Relaxed structures: Ga3Cr on amorphous HfSiO4

The learned potential PET-MAD made the oxide and the electrode by melting and quenching. DFT then relaxed the atoms toward forces of 0.1 eV/Å.

A periodic stack of oxide and electrode (Cr18Ga52Hf19O76Si19), relaxed in r2SCAN:
184
Lattice="10.5 0 0 0 10.5 0 0 0 26.796" pbc="T T T"
O 5.336 3.648 0.035
Si 6.473 6.591 0.138
Si 3.75 3.984 0.168
O 7.345 5.204 0.151
O 3.306 8.209 0.18
Si 2.909 9.784 0.238
Si 6.944 3.632 0.26
O 3.255 5.537 0.354
O 7.412 7.812 0.579
O 0.125 5.824 0.832
O 6.751 0.11 0.879
Si 10.39 10.101 0.907
O 4.023 0.145 1.016
Si 3.707 6.915 1.127
O 1.545 10.093 1.177
O 5.303 6.637 1.281
O 7.564 3.07 1.641
O 3.357 3.246 1.562
O 9.669 8.885 1.652
O 10.058 0.917 1.799
Si 5.396 0.226 1.851
Hf 7.749 8.979 2.098
O 0.43 3.076 2.304
O 3.01 7.209 2.532
Hf 0.415 5.026 2.6
O 5.618 9.291 2.649
Hf 8.939 2.379 2.832
O 5.279 1.389 2.916
Hf 1.266 1.098 3.064
Si 3.339 3.596 3.125
O 8.042 0.317 3.272
O 2.329 4.827 3.376
O 9.301 4.303 3.736
O 2.804 2.202 3.817
O 7.482 7.827 3.764
O 4.707 3.822 3.969
O 0.587 6.528 4.027
O 1.514 10.072 4.165
O 10.356 1.654 4.431
O 4.973 6.611 4.375
Hf 2.797 6.751 4.509
Hf 5.427 8.559 4.536
O 7.676 2.395 4.642
Si 7.577 0.739 4.771
Hf 4.691 1.748 4.889
O 6.099 0.16 5.119
O 3.583 8.589 5.111
Si 7.758 7.225 5.274
O 7.399 5.629 5.412
Si 0.111 6.817 5.574
Hf 8.846 4.125 5.683
Hf 5.149 4.984 5.699
O 9.241 7.668 5.684
O 8.664 0.257 5.86
O 3.502 0.662 5.936
O 3.322 5.452 5.944
Si 9.984 1.222 6.01
O 1.407 7.667 6.03
O 6.638 8.053 6.117
Hf 2.131 9.773 6.057
O 10.254 5.376 6.213
O 5.17 3.024 6.365
O 0.653 0.423 6.713
O 9.575 2.614 6.705
Ga 6.486 8.728 8.127
Ga 6.866 0.737 8.218
Ga 4.743 2.465 8.405
Ga 6.299 5.347 8.454
Ga 1.924 9.194 9.027
Ga 4.36 10.323 9.014
Ga 2.349 3.543 9.2
Ga 8.758 5.001 9.458
Ga 0.799 1.558 9.681
Ga 0.837 5.495 9.761
Ga 5.109 7.403 9.832
Ga 8.66 1.303 9.925
Ga 8.032 7.551 9.932
Ga 6.776 3.164 10.043
Ga 9.992 9.278 10.074
Ga 4.341 4.876 10.179
Ga 2.502 7.24 10.587
Ga 6.747 10.055 10.66
Ga 2.295 0.137 11.296
Cr 6.595 5.707 11.388
Ga 4.935 1.301 11.451
Cr 4.469 9.156 11.584
Ga 0.471 3.923 11.868
Ga 8.373 4.068 12.013
Ga 10.041 1.395 12.072
Cr 4.438 6.532 12.206
Cr 6.477 7.971 12.203
Cr 5.521 3.794 12.279
Cr 2.784 4.958 12.26
Cr 8.503 9.497 12.327
Ga 8.909 6.757 12.439
Cr 7.355 1.659 12.487
Ga 2.933 2.504 12.559
Cr 1.14 6.421 12.604
Cr 2.792 8.492 12.851
Ga 0.272 8.794 13.101
Cr 6.307 10.406 13.154
Cr 3.612 0.194 13.44
Cr 9.09 0.115 13.936
Cr 5.132 1.957 13.913
Cr 4.774 8.357 13.949
Cr 6.779 3.73 13.982
Ga 6.133 6.093 13.967
Ga 1.156 0.727 14.193
Ga 9.23 2.825 14.205
Cr 4.063 4.146 14.206
Ga 1.344 4.14 14.309
Ga 3.007 6.46 14.411
Ga 7.448 8.619 14.561
Ga 0.151 6.604 14.904
Ga 7.233 1.288 15.107
Cr 3.074 2.288 15.216
Ga 2.626 9.117 15.323
Ga 8.406 5.027 15.54
Ga 4.914 0.019 15.596
Ga 10.014 9.196 15.813
Ga 5.407 2.868 16.378
Ga 0.697 2.49 16.452
Ga 3.08 4.455 16.67
Ga 6.046 5.243 16.693
Ga 9.177 1.022 16.84
Ga 4.62 7.448 16.755
Ga 7.513 7.437 16.977
Ga 10.498 4.878 17.082
Ga 2.705 0.809 17.23
Ga 2.136 6.713 17.192
Ga 10.015 7.345 17.687
Ga 1.468 9.184 17.687
Ga 6.028 9.435 17.655
Ga 6.77 1.288 17.86
O 9.62 4.122 19.73
O 9.396 6.796 20.298
O 2.168 2.398 20.395
O 10.254 1.094 20.485
Si 8.807 5.251 20.557
O 7.22 5.116 20.655
Hf 0.306 2.945 20.839
O 7.864 0.363 21.42
O 4.083 3.873 21.433
O 6.276 2.458 21.748
Si 9.364 0.808 21.797
Si 2.968 2.8 21.754
Si 10.025 6.863 21.835
Hf 5.916 4.4 22.014
O 1.099 7.085 22.022
O 9.583 5.252 22.078
Si 6.663 1.017 22.301
O 9.413 2.424 22.367
O 1.606 3.569 22.464
O 5.468 10.465 22.465
O 9.192 7.882 22.749
O 3.314 1.683 22.899
O 10.001 10.405 22.936
O 4.792 5.715 23.185
O 2.118 9.535 23.227
O 6.715 7.474 23.264
O 7.19 4.332 23.581
Hf 2.134 7.514 23.654
Hf 3.934 10.414 23.711
O 7.424 1.359 23.775
O 4.141 8.129 23.887
Si 5.343 6.992 23.967
Si 8.115 7.891 23.969
Hf 8.544 3.176 24.125
Hf 1.435 3.574 24.482
Hf 0.649 10.319 24.512
O 0.58 1.817 24.632
O 1.621 5.724 24.593
O 7.843 9.294 24.722
O 10.052 4.293 25.006
O 8.691 6.827 25.045
O 0.757 8.093 25
O 5.254 0.228 25.205
O 5.687 6.759 25.538
Hf 7.089 0.384 25.563
O 2.577 10.36 25.572
O 2.937 3.366 25.736
Hf 10.446 6.253 25.703
O 7.615 2.605 25.941
O 9.952 10.309 26.193

A periodic stack of oxide and electrode (Cr18Ga52Hf19O76Si19), relaxed in r2SCAN:
184
Lattice="10.5 0 0 0 10.5 0 0 0 26.6288" pbc="T T T"
O 6.014 0.687 0.026
Si 4.326 5.065 0.055
Hf 5.921 2.743 0.249
Si 1.397 7.006 0.205
O 8.678 7.988 0.25
O 9.213 0.4 0.374
O 4.961 6.399 0.54
O 5.721 8.771 0.583
O 3.562 10.331 0.653
O 1.206 8.411 0.981
Si 5.132 10.216 0.991
O 3.998 3.887 1.113
Hf 1.729 10.428 1.251
O 2.095 6.101 1.385
O 8.736 5.807 1.468
Si 5.379 7.536 1.573
O 0.081 3.702 1.738
Hf 1.998 3.503 1.914
O 6.557 3.792 1.922
Si 9.037 0.56 1.998
O 2.114 1.577 2.38
O 8.108 9.784 2.368
O 8.553 1.993 2.519
O 6.666 7.235 2.458
Hf 8.477 7.889 2.51
O 4.103 7.965 2.463
O 5.285 0.048 2.553
O 0.032 0.192 2.59
Hf 8.86 4.016 2.643
Hf 2.101 7.413 2.99
O 2.305 9.456 3.135
Si 5.861 4.068 3.418
O 0.058 7.67 3.393
O 4.945 5.444 3.47
O 2.176 4.173 3.743
O 5.097 2.764 3.949
Hf 4.394 9.602 4.016
O 9.79 4.959 4.107
Hf 1.268 0.468 4.321
O 7.206 4.363 4.308
O 3.058 6.88 4.627
O 8.415 8.214 4.571
Si 4.643 6.425 4.774
O 5.367 7.93 4.843
Si 10.019 8.144 4.925
O 3.196 0.44 4.979
O 0.878 2.235 4.999
Si 1.853 3.542 5.222
O 0.244 9.532 5.292
O 5.714 10.444 5.317
Hf 4.739 1.853 5.723
Si 10.087 5.289 5.674
O 10.327 6.908 5.905
Ga 6.746 8.915 5.949
O 3.192 3.094 5.976
O 5.229 5.627 6.027
O 0.999 4.611 6.105
Hf 6.881 4.578 6.449
O 8.846 4.808 6.559
O 6.203 2.805 6.673
Ga 7.813 8.922 8.186
Ga 3.969 1.056 8.457
Ga 1.681 2.217 8.871
Ga 7.012 5.986 9.018
Ga 0.019 8.198 8.965
Ga 7.177 0.657 9.142
Ga 1.371 4.804 9.399
Ga 7.726 3.649 9.78
Ga 5.981 8.301 9.843
Ga 1.412 10.223 9.909
Ga 2.35 7.213 9.984
Ga 10.043 1.982 10.089
Ga 3.656 3.384 10.106
Ga 9.57 5.478 10.145
Ga 4.01 9.879 10.33
Cr 8.416 7.717 10.534
Ga 4.731 5.569 10.577
Ga 9.244 10.054 10.725
Ga 5.29 1.488 10.922
Cr 7.8 1.811 11.34
Ga 1.514 2.911 11.679
Cr 6.875 6.614 11.675
Ga 0.176 7.503 11.775
Cr 4.35 7.903 11.775
Cr 6.923 9.765 11.845
Cr 2.393 8.777 11.984
Cr 9.367 3.248 12.171
Ga 6.744 4.088 12.313
Cr 8.743 5.724 12.565
Ga 2.571 0.706 12.805
Ga 2.522 6.423 12.847
Cr 8.472 8.493 12.785
Cr 4.896 10.213 12.845
Ga 9 0.663 13.149
Cr 4.971 5.928 13.194
Ga 0.546 4.867 13.331
Ga 3.328 3.891 13.432
Ga 5.542 2.043 13.572
Ga 0.542 9.402 13.583
Ga 6.037 8.116 13.656
Ga 0.587 2.14 13.936
Cr 7.231 6.012 14.253
Ga 3.338 8.475 14.26
Cr 6.98 10.318 14.322
Ga 8.374 3.817 14.434
Ga 9.647 7.038 14.61
Cr 5.658 4.399 14.723
Cr 9.112 9.624 15.272
Ga 4.707 10.379 15.314
Ga 3.691 5.987 15.618
Cr 7.589 8.239 15.632
Ga 8.352 1.621 15.656
Ga 1.939 3.593 15.971
Ga 0.722 0.846 16.226
Ga 5.712 2.263 16.251
Ga 1.089 6.043 16.3
Ga 0.695 8.654 16.532
Ga 6.134 6.081 16.588
Cr 6.948 10.346 16.776
Ga 9.916 3.58 16.903
Ga 3.077 1.58 16.969
Ga 8.856 6.174 17.03
Ga 3.09 9.147 16.968
Ga 5.607 8.349 17.384
Cr 5.076 0.259 17.783
Ga 7.273 4.17 17.754
Ga 8.84 8.68 17.794
Ga 9.339 0.647 17.982
Ga 7.052 1.786 18.597
Si 3.856 1.63 19.387
O 4.731 0.215 19.843
O 4.486 2.871 20.226
O 2.523 1.175 20.339
O 2.981 8.435 20.608
O 7.138 1.999 20.824
O 1.457 6.236 21.151
O 4.098 6.2 21.423
Hf 3.732 10.085 21.431
Si 2.749 7.136 21.464
O 10.076 1.28 21.636
O 1.057 3.701 21.697
Hf 1.377 1.762 21.887
Hf 5.554 2.67 21.882
O 7.891 9.614 22.049
Hf 8.227 1.031 22.2
Si 0.854 5.182 22.24
O 6.28 4.761 22.375
O 5.317 9.294 22.537
O 1.856 10.279 22.523
O 4.16 1.262 22.626
Si 4.805 5.421 22.64
O 9.848 5.634 22.602
O 4.076 3.95 22.898
O 7.147 7.201 22.948
Si 6.831 8.766 22.927
O 2.483 7.625 23.081
O 6.522 1.537 23.306
Hf 8.083 5.442 23.386
O 8.427 3.399 23.537
O 1.812 5.277 23.623
O 4.428 6.307 23.949
O 1.727 2.197 23.968
Hf 1.719 9.354 24.237
Hf 5.202 0.317 24.346
O 8.795 0.93 24.322
Si 2.807 6.417 24.316
O 6.904 9.4 24.492
O 10.248 8.959 24.631
O 3.58 9.797 24.639
Hf 3.308 3.354 24.68
Si 8.681 2.487 24.847
O 4.507 1.986 25.301
O 8.237 5.792 25.32
Si 1.022 1.988 25.459
O 10.138 2.764 25.486
O 2.227 7.479 25.464
Hf 8.724 9.664 25.547
O 5.314 4.28 25.654
O 3.034 5.23 25.659
O 1.191 0.408 25.83
O 7.622 2.793 26.01
O 0.1 6.266 26.269
O 2.042 2.849 26.359
Si 9.011 6.39 26.594

A periodic stack of oxide and electrode (Cr18Ga52Hf19O76Si19), relaxed in r2SCAN:
184
Lattice="10.5 0 0 0 10.5 0 0 0 27.4485" pbc="T T T"
Hf 1.794 9.482 -0.001
O 3.889 10.17 0.047
O 9.336 3.678 0.056
Si 8.938 9.095 0.234
O 1.899 3.293 0.426
O 8.556 0.178 0.483
Hf 7.553 4.366 0.592
O 5.731 8.027 0.627
O 1.303 0.53 0.996
O 4.373 2.019 0.996
Hf 0.145 4.532 1.159
O 2.766 8.154 1.403
O 7.278 2.405 1.553
O 8.714 8.302 1.604
Si 7.706 0.819 1.682
Hf 4.822 9.251 1.827
Hf 2.257 1.976 1.905
O 5.82 4.547 1.905
O 8.853 5.337 1.861
O 6.223 0.206 2.026
O 0.748 6.61 2.429
O 0.534 3.03 2.594
O 3.4 0.099 2.654
Hf 5.429 2.618 2.705
Si 2.147 7.389 2.712
O 8.613 0.637 3.038
Hf 9.152 6.992 3.019
O 3.489 3.196 3.134
Hf 5.397 5.83 3.521
O 3.309 6.516 3.481
O 7.149 6.737 3.575
O 5.108 8.368 3.59
O 1.925 8.673 3.813
O 1.702 1.133 4.031
Si 2.547 10.219 3.973
O 6.092 4.013 4.345
O 8.779 8.692 4.276
O 4.997 1.602 4.42
Hf 10.35 2.318 4.411
O 8.537 3.036 4.507
Si 8.627 10.306 4.46
O 9.595 5.977 4.687
O 9.797 0.567 5.239
Hf 3.156 2.724 5.16
Hf 6.83 8.101 5.199
O 7.15 10.25 5.183
O 3.392 9.998 5.321
Si 7.269 3.508 5.397
O 5.32 6.579 5.405
Hf 3.745 7.879 5.405
O 1.124 3.334 5.559
O 3.424 4.435 5.903
Hf 5.353 0.549 6.127
Si 8.999 5.857 6.169
O 7.828 4.719 6.308
O 5.334 8.935 6.339
O 6.715 2.334 6.383
O 2.421 6.921 6.453
O 8.118 7.222 6.553
O 3.811 1.742 6.768
Hf 1.716 5.09 6.759
O 10.272 5.557 7.103
Ga 7.182 2.749 8.37
Ga 4.051 2.566 8.633
Ga 7.884 7.415 8.618
Ga 5.8 0.544 9.083
Ga 1.755 3.7 9.257
Ga 5.524 7.112 9.347
Ga 8.056 9.88 9.358
Ga 9.584 2.824 9.453
Ga 5.794 4.537 9.619
Ga 9.328 5.518 9.611
Ga 10.078 8.235 10.121
Ga 10.242 0.342 10.228
Ga 3.23 7.808 10.276
Ga 1.078 6.186 10.615
Ga 3.91 10.461 10.643
Ga 1.89 1.727 10.879
Ga 3.379 4.902 10.863
Ga 6.401 2.062 11.002
Ga 6.394 8.996 11.227
Ga 8.213 4.216 11.554
Cr 1.751 9.559 11.566
Cr 5.12 6.596 11.902
Ga 8.124 7.056 12.011
Ga 8.847 1.624 12.052
Cr 5.534 4.343 12.249
Cr 8.7 9.554 12.295
Cr 2.543 6.711 12.648
Cr 4.146 8.749 12.632
Ga 4.649 1.815 12.877
Cr 2.477 0.399 12.982
Ga 0.633 4.976 13.09
Ga 0.31 7.832 13.087
Cr 6.942 0.149 13.35
Cr 6.974 2.732 13.364
Ga 3.252 4.337 13.42
Cr 6.943 5.348 13.411
Ga 0.845 2.361 13.488
Ga 6.362 8.037 13.816
Ga 0.201 10.292 13.754
Cr 9.121 3.615 13.885
Cr 4.495 6.411 13.973
Cr 2.73 8.652 14.042
Cr 8.701 8.67 14.219
Cr 8.48 0.976 14.454
Ga 9.136 6.132 14.563
Ga 4.59 10.275 14.627
Cr 5.423 3.748 14.734
Ga 3.306 2.235 14.994
Ga 1.921 6.457 15.082
Cr 5.975 1.75 15.47
Cr 7.839 3.629 15.559
Ga 1.99 0.067 15.85
Ga 6.436 5.89 15.839
Ga 6.987 9.856 15.929
Ga 4.185 7.781 16.15
Ga 10.12 2.498 16.215
Ga 3.608 4.807 16.24
Ga 9.752 10.161 16.51
Ga 9.137 7.647 16.931
Ga 9.322 5.013 17.024
Ga 1.248 8.26 16.969
Ga 7.944 1.488 17.206
Ga 1.925 2.607 17.283
Ga 5.808 3.467 17.393
Ga 4.212 1.316 17.482
Ga 1.311 5.426 17.453
Ga 6.618 7.986 17.665
Ga 3.612 9.392 18.077
Ga 5.273 5.795 18.378
Ga 2.999 7.009 18.691
O 0.44 5.065 20.408
O 8.729 6.961 20.727
O 8.454 4.328 20.772
O 7.421 9.796 20.753
O 2.936 3.717 20.877
Si 9.487 5.548 21.027
O 5.313 1.016 21.361
Si 1.697 4.644 21.388
O 7.781 1.904 21.501
O 5.957 3.855 21.476
Si 6.87 0.558 21.599
Si 7.517 3.48 21.767
Hf 4.436 2.756 21.88
O 2.25 6.058 21.983
Hf 7.805 8.246 21.952
O 1.075 3.78 22.646
O 9.8 5.625 22.598
O 6.153 7.517 22.769
O 2.104 8.596 22.802
O 7.142 10.397 23.125
O 2.396 1.618 23.234
Si 2.241 7.05 23.249
O 7.859 3.843 23.328
O 9.132 8.007 23.421
O 3.558 3.827 23.584
O 5.541 2.278 23.717
Si 2.049 3.136 23.737
Hf 2.58 10.198 23.824
Si 9.821 6.602 23.861
O 3.73 6.872 23.959
Si 5.351 6.965 24.056
O 4.455 9.954 24.128
O 0.929 6.73 24.231
O 5.985 5.409 24.281
Hf 5.94 0.553 24.577
Si 7.538 4.749 24.623
O 8.752 5.802 24.879
O 1.541 3.416 25.239
Hf 4.878 3.672 25.168
O 5.755 7.703 25.434
O 1.883 9.958 25.545
O 6.94 3.788 25.843
O 4.108 1.909 25.851
O 3.614 4.657 26.299
O 6.132 0.694 26.583
Si 2.068 4.26 26.554
O 7.887 8.547 26.565
Si 6.622 7.557 26.817
Si 4.641 1.06 27.137
O 1.092 5.436 27.064
O 7.081 6.05 27.112
O 10.454 8.863 27.223
